Relaxed structures from a DFT study of gaseous Sn(OMe)4; name: tetramethoxotin

They can include metastable forms and fragments. An ion may have rearranged or come apart. Learned potentials proposed many of the starting structures.

The neutral form of Sn(OMe)4 (4 C, 12 H, 4 O and 1 Sn atoms, singlet), relaxed in ωB97X-D3(BJ):
21
pbc="F F F"
Sn 0.008 0.007 -0.007
C -1.212 -0.121 2.631
O -0.438 -0.84 1.679
H -1.265 -0.724 3.552
H -0.761 0.856 2.879
H -2.244 0.052 2.273
C -1.83 -1.082 -1.982
O -1.443 0.098 -1.289
H -0.979 -1.557 -2.499
H -2.285 -1.824 -1.302
H -2.583 -0.801 -2.736
C 2.445 -1.583 0.007
O 1.404 -1.069 -0.814
H 3.096 -0.778 0.393
H 3.062 -2.258 -0.608
H 2.052 -2.156 0.865
C 0.595 2.783 -0.654
O 0.505 1.835 0.402
H 1.435 2.558 -1.335
H -0.334 2.83 -1.249
H 0.772 3.774 -0.207

The cation of Sn(OMe)4 (4 C, 12 H, 4 O and 1 Sn atoms, charge +1, doublet), relaxed in ωB97X-D3(BJ):
21
pbc="F F F"
Sn 0.104 -0.341 0.136
C -1.249 0.035 2.714
O -0.045 -0.369 2.03
H -1.148 -0.306 3.753
H -1.353 1.132 2.705
H -2.147 -0.423 2.27
C -1.775 -0.821 -2.075
O -1.448 -0.013 -0.923
H -0.899 -0.982 -2.723
H -2.185 -1.793 -1.763
H -2.544 -0.272 -2.636
C 2.6 -1.869 0.089
O 1.505 -1.325 -0.683
H 3.247 -1.065 0.471
H 3.177 -2.503 -0.598
H 2.237 -2.482 0.928
C 0.314 2.693 -0.764
O 0.916 1.683 -0.062
H 1.032 2.965 -1.579
H -0.682 2.447 -1.159
H 0.344 3.61 -0.132

The anion of Sn(OMe)4 (4 C, 12 H, 4 O and 1 Sn atoms, charge -1, doublet), relaxed in ωB97X-D3(BJ):
21
pbc="F F F"
Sn -0.665 -0.257 0.147
C -0.677 0.004 3.127
O -0.177 -0.803 2.102
H -0.332 -0.385 4.109
H -0.34 1.057 3.045
H -1.79 0.021 3.168
C -1.576 -0.894 -2.632
O -1.417 0.178 -1.752
H -0.624 -1.429 -2.83
H -2.306 -1.653 -2.27
H -1.962 -0.523 -3.604
C 2.047 -1.448 0.152
O 0.918 -1.216 -0.643
H 2.4 -0.533 0.669
H 2.876 -1.811 -0.492
H 1.869 -2.207 0.938
C 0.356 2.396 -0.68
O 0.028 1.61 0.432
H 1.01 1.863 -1.401
H -0.536 2.728 -1.247
H 0.9 3.301 -0.338
